Relaxed structures: Ti3Se

Films of Ti3Se were cut with (100) or (110) faces. Each has the bulk's composition, and bare surfaces. The in-plane lattice was held at the bulk's, and all atoms relaxed.

Ti3Se (I-4), relaxed in PBEsol:
{"group": "I-4", "cell": {"a": 10.068, "c": 4.978}, "sites": [["Se", "8g", 0.0345, 0.7111, 0.0217], ["Ti", "8g", 0.0202, 0.6405, 0.5191], ["Ti", "8g", 0.0828, 0.1031, 0.7165], ["Ti", "8g", 0.1843, 0.2173, 0.2576]]}

Ti3Se (I-4), relaxed in r2SCAN+SOC:
{"group": "I-4", "cell": {"a": 10.169, "c": 5.024}, "sites": [["Se", "8g", 0.0357, 0.2106, 0.2726], ["Ti", "8g", 0.0205, 0.1407, 0.7701], ["Ti", "8g", 0.0827, 0.6029, 0.9651], ["Ti", "8g", 0.183, 0.7171, 0.5062]]}

The (100) surface of Ti3Se (I-4), 10.1 Å film, relaxed in r2SCAN:
32
Lattice="10.1686 0 0 0 5.0228 0 0 0 22.66" pbc="T T F"
Se 2.114 1.408 6.506
Ti 1.648 3.909 6.784
Ti 5.978 4.738 7.323
Ti 4.248 2.559 7.588
Ti 9.981 1.15 7.749
Se 9.65 3.649 8.092
Ti 7.307 2.492 8.201
Ti 3.211 0.014 8.512
Ti 1.8 2.531 9.155
Se 5.499 1.124 9.322
Ti 7.972 0.063 9.418
Ti 5.253 3.658 9.93
Ti 0.805 0.18 10.235
Ti 9.176 2.388 10.423
Ti 3.611 1.394 11.03
Se 2.89 3.902 11.032
Ti 6.558 1.394 11.63
Se 7.278 3.902 11.628
Ti 0.993 2.388 12.237
Ti 9.363 0.18 12.425
Ti 4.916 3.658 12.73
Ti 2.197 0.063 13.243
Se 4.67 1.124 13.338
Ti 8.369 2.531 13.505
Ti 6.958 0.014 14.148
Ti 2.862 2.492 14.459
Se 0.518 3.649 14.568
Ti 0.188 1.15 14.911
Ti 5.92 2.559 15.072
Ti 4.191 4.738 15.337
Ti 8.521 3.909 15.877
Se 8.055 1.408 16.154

The (100) surface of Ti3Se (I-4), 10.1 Å film, relaxed in PBEsol:
32
Lattice="10.0679 0 0 0 4.9782 0 0 0 22.66" pbc="T T F"
Se 2.106 1.389 6.562
Ti 1.635 3.864 6.83
Ti 5.912 4.697 7.345
Ti 4.21 2.538 7.623
Ti 9.875 1.15 7.771
Se 9.564 3.629 8.142
Ti 7.237 2.485 8.225
Ti 3.182 0.011 8.543
Ti 1.785 2.5 9.158
Se 5.45 1.114 9.333
Ti 7.889 0.071 9.445
Ti 5.215 3.634 9.949
Ti 0.789 0.165 10.229
Ti 9.085 2.381 10.424
Ti 3.581 1.363 11.03
Se 2.855 3.856 11.026
Ti 6.488 1.363 11.63
Se 7.213 3.856 11.634
Ti 0.983 2.381 12.236
Ti 9.279 0.165 12.431
Ti 4.853 3.634 12.711
Ti 2.179 0.071 13.215
Se 4.618 1.114 13.327
Ti 8.283 2.5 13.502
Ti 6.886 0.011 14.117
Ti 2.831 2.485 14.435
Se 0.504 3.629 14.518
Ti 0.193 1.15 14.889
Ti 5.858 2.538 15.037
Ti 4.156 4.696 15.315
Ti 8.434 3.864 15.83
Se 7.962 1.389 16.098

The (100) surface of Ti3Se (I-4), 10.1 Å film, relaxed in r2SCAN+SOC:
32
Lattice="10.1693 0 0 0 5.0235 0 0 0 22.66" pbc="T T F"
Se 2.113 1.409 6.507
Ti 1.65 3.909 6.786
Ti 5.976 4.739 7.324
Ti 4.248 2.56 7.589
Ti 9.981 1.15 7.75
Se 9.651 3.649 8.093
Ti 7.307 2.492 8.202
Ti 3.211 0.014 8.513
Ti 1.798 2.53 9.156
Se 5.498 1.124 9.323
Ti 7.973 0.063 9.417
Ti 5.254 3.659 9.93
Ti 0.806 0.182 10.235
Ti 9.177 2.388 10.423
Ti 3.61 1.394 11.03
Se 2.89 3.902 11.032
Ti 6.559 1.394 11.63
Se 7.279 3.902 11.628
Ti 0.993 2.388 12.237
Ti 9.363 0.182 12.425
Ti 4.915 3.659 12.73
Ti 2.196 0.063 13.243
Se 4.671 1.124 13.337
Ti 8.371 2.53 13.504
Ti 6.959 0.014 14.147
Ti 2.862 2.492 14.458
Se 0.518 3.649 14.567
Ti 0.188 1.15 14.91
Ti 5.921 2.56 15.071
Ti 4.194 4.739 15.337
Ti 8.519 3.91 15.874
Se 8.056 1.409 16.153

The (110) surface of Ti3Se (I-4), 14.2 Å film, relaxed in r2SCAN:
32
Lattice="5.0228 0 0 -2.5114 7.1903 0 0 0 25.8365" pbc="T T F"
Se 1.378 1.709 6.602
Ti -0.05 3.841 6.73
Ti 3.858 1.246 6.805
Ti -1.303 6.371 7.143
Se 1.236 5.917 7.371
Ti 2.699 3.686 7.948
Ti 2.518 0.723 9.078
Ti -0.199 2.272 9.157
Ti -0.148 4.963 9.466
Ti 2.507 6.468 9.591
Ti 2.656 3.43 10.681
Se 1.115 1.25 11.141
Ti 3.64 0.839 11.734
Se 1.37 5.413 11.686
Ti -1.15 6.021 12.071
Ti -0.036 3.349 12.184
Ti 2.475 3.842 13.653
Ti 1.361 1.17 13.765
Ti 1.128 6.352 14.103
Se 3.881 1.778 14.15
Se -1.396 5.941 14.696
Ti 0.145 3.761 15.155
Ti -0.004 0.723 16.246
Ti 2.363 2.228 16.37
Ti 2.312 4.919 16.68
Ti 0.006 6.468 16.759
Ti 0.188 3.504 17.888
Se 3.748 1.273 18.466
Ti 1.209 0.82 18.694
Ti 1.346 5.945 19.032
Ti 2.461 3.349 19.106
Se -1.133 5.482 19.235

The (110) surface of Ti3Se (I-4), 14.2 Å film, relaxed in PBEsol:
32
Lattice="4.9782 0 0 -2.4891 7.1191 0 0 0 25.8365" pbc="T T F"
Se 1.361 1.71 6.713
Ti -0.078 3.812 6.768
Ti 3.823 1.223 6.873
Ti -1.278 6.317 7.2
Se 1.235 5.846 7.428
Ti 2.659 3.646 8.012
Ti 2.497 0.712 9.121
Ti -0.172 2.252 9.175
Ti -0.138 4.912 9.498
Ti 2.494 6.412 9.619
Ti 2.627 3.396 10.709
Se 1.109 1.251 11.16
Ti 3.617 0.828 11.748
Se 1.351 5.362 11.689
Ti -1.15 5.967 12.08
Ti -0.044 3.32 12.203
Ti 2.445 3.8 13.633
Ti 1.339 1.152 13.756
Se 3.84 1.758 14.148
Ti 1.128 6.291 14.089
Se -1.38 5.869 14.676
Ti 0.138 3.723 15.128
Ti 0.005 0.708 16.218
Ti 2.351 2.207 16.339
Ti 2.317 4.868 16.662
Ti 0.008 6.408 16.715
Ti 0.17 3.473 17.824
Se 3.724 1.274 18.408
Ti 1.211 0.802 18.636
Ti 1.334 5.897 18.964
Ti 2.411 3.307 19.069
Se -1.128 5.41 19.124

The (110) surface of Ti3Se (I-4), 14.2 Å film, relaxed in r2SCAN+SOC:
32
Lattice="5.0235 0 0 -2.5117 7.1908 0 0 0 25.8365" pbc="T T F"
Se 1.38 1.709 6.598
Ti -0.048 3.841 6.732
Ti 3.86 1.246 6.805
Ti -1.303 6.371 7.142
Se 1.237 5.919 7.37
Ti 2.7 3.687 7.947
Ti 2.518 0.723 9.078
Ti -0.2 2.272 9.157
Ti -0.149 4.963 9.466
Ti 2.508 6.468 9.59
Ti 2.656 3.43 10.681
Se 1.114 1.25 11.141
Ti 3.639 0.839 11.733
Se 1.37 5.413 11.686
Ti -1.151 6.021 12.071
Ti -0.037 3.349 12.184
Ti 2.475 3.842 13.653
Ti 1.361 1.17 13.765
Ti 1.127 6.352 14.103
Se 3.881 1.778 14.151
Se -1.397 5.941 14.696
Ti 0.144 3.761 15.156
Ti -0.004 0.724 16.246
Ti 2.363 2.228 16.371
Ti 2.312 4.919 16.679
Ti 0.006 6.468 16.759
Ti 0.189 3.505 17.889
Se 3.748 1.273 18.467
Ti 1.209 0.82 18.694
Ti 1.348 5.945 19.032
Ti 2.463 3.35 19.105
Se -1.132 5.483 19.239
